Relaxed surfaces of La2Sc2GeSnO (C2/m)

Miller indices refer to the conventional cell with roughly a = 17.2 Å, b = 4.4 Å, c = 8.8 Å, beta = 104.8°. A slab's termination, or an adsorbate's site, needn't be the most stable one. Unless it was free, the lattice is the bulk crystal's, which may come from another functional.

A (100) slab (2 Ge, 4 La, 2 O, 4 Sc and 2 Sn atoms), relaxed in RPBE:
14
Lattice="4.4383 0 0 0 8.9244 0 0 0 21.5254" pbc="T T F"
La 0 0.102 8.02
La 0 4.255 8.019
Sn 2.219 6.641 8.511
Ge 2.219 2.178 8.847
Sc 0 6.639 10.736
Sc 0 2.177 10.79
O 0 4.408 10.763
Sc 2.219 4.408 10.763
O 0 8.87 10.763
Sc 2.219 8.87 10.763
Ge 2.219 6.638 12.678
Sn 2.219 2.176 13.014
La 0 4.562 13.506
La 0 8.714 13.506

A (100) slab with N added as an adsorbate (4 Ge, 8 La, 1 N, 4 O, 8 Sc and 4 Sn atoms), relaxed in RPBE with the first 20 atoms held:
29
Lattice="8.8766 0 0 0 8.9244 0 0 0 21.5254" pbc="T T F"
La 0 0.102 6.77
La 4.438 0.102 6.77
La 0 4.254 6.77
La 4.438 4.254 6.77
Sn 2.219 6.64 7.262
Sn 6.657 6.64 7.262
Ge 2.219 2.178 7.597
Ge 6.657 2.178 7.597
Sc 0 2.177 9.541
Sc 4.438 2.177 9.541
O 0 4.408 9.513
Sc 2.219 4.408 9.513
O 4.438 4.408 9.513
Sc 6.657 4.408 9.513
Sc 0 6.639 9.485
Sc 4.438 6.639 9.485
O 0 8.87 9.513
Sc 2.219 8.87 9.513
O 4.438 8.87 9.513
Sc 6.657 8.87 9.513
Ge 2.173 6.639 11.324
Ge 6.704 6.639 11.329
Sn 2.244 2.178 11.757
Sn 6.632 2.177 11.757
La 0 4.539 12.235
La 0.001 8.739 12.234
La 4.435 4.837 12.826
La 4.438 8.438 12.828
N 4.43 6.637 13.91

A (100) slab with N added as an adsorbate (4 Ge, 8 La, 1 N, 4 O, 8 Sc and 4 Sn atoms), relaxed in RPBE with the first 20 atoms held:
29
Lattice="8.8766 0 0 0 8.9244 0 0 0 21.5254" pbc="T T F"
La 0 0.102 6.77
La 4.438 0.102 6.77
La 0 4.254 6.77
La 4.438 4.254 6.77
Sn 2.219 6.64 7.262
Sn 6.657 6.64 7.262
Ge 2.219 2.178 7.597
Ge 6.657 2.178 7.597
Sc 0 2.177 9.541
Sc 4.438 2.177 9.541
O 0 4.408 9.513
Sc 2.219 4.408 9.513
O 4.438 4.408 9.513
Sc 6.657 4.408 9.513
Sc 0 6.639 9.485
Sc 4.438 6.639 9.485
O 0 8.87 9.513
Sc 2.219 8.87 9.513
O 4.438 8.87 9.513
Sc 6.657 8.87 9.513
Ge 2.236 6.64 11.297
Ge 6.652 6.64 11.443
Sn 2.226 2.176 11.77
Sn 6.697 2.177 11.775
La 4.468 4.525 12.278
La 4.468 8.753 12.278
La 0.171 4.757 12.483
La 0.169 8.524 12.48
N 1.301 6.643 13.123

A (100) slab (4 Ge, 8 La, 4 O, 8 Sc and 4 Sn atoms), relaxed in RPBE with the first 20 atoms held:
28
Lattice="8.8766 0 0 0 8.9244 0 0 0 21.5254" pbc="T T F"
La 0 0.102 6.77
La 4.438 0.102 6.77
La 0 4.254 6.77
La 4.438 4.254 6.77
Sn 2.219 6.64 7.262
Sn 6.657 6.64 7.262
Ge 2.219 2.178 7.597
Ge 6.657 2.178 7.597
Sc 0 2.177 9.541
Sc 4.438 2.177 9.541
O 0 4.408 9.513
Sc 2.219 4.408 9.513
O 4.438 4.408 9.513
Sc 6.657 4.408 9.513
Sc 0 6.639 9.485
Sc 4.438 6.639 9.485
O 0 8.87 9.513
Sc 2.219 8.87 9.513
O 4.438 8.87 9.513
Sc 6.657 8.87 9.513
Ge 2.22 6.639 11.426
Ge 6.657 6.639 11.426
Sn 2.22 2.177 11.756
Sn 6.657 2.177 11.756
La 0 4.566 12.255
La 4.438 4.566 12.256
La 0 8.713 12.255
La 4.438 8.713 12.256
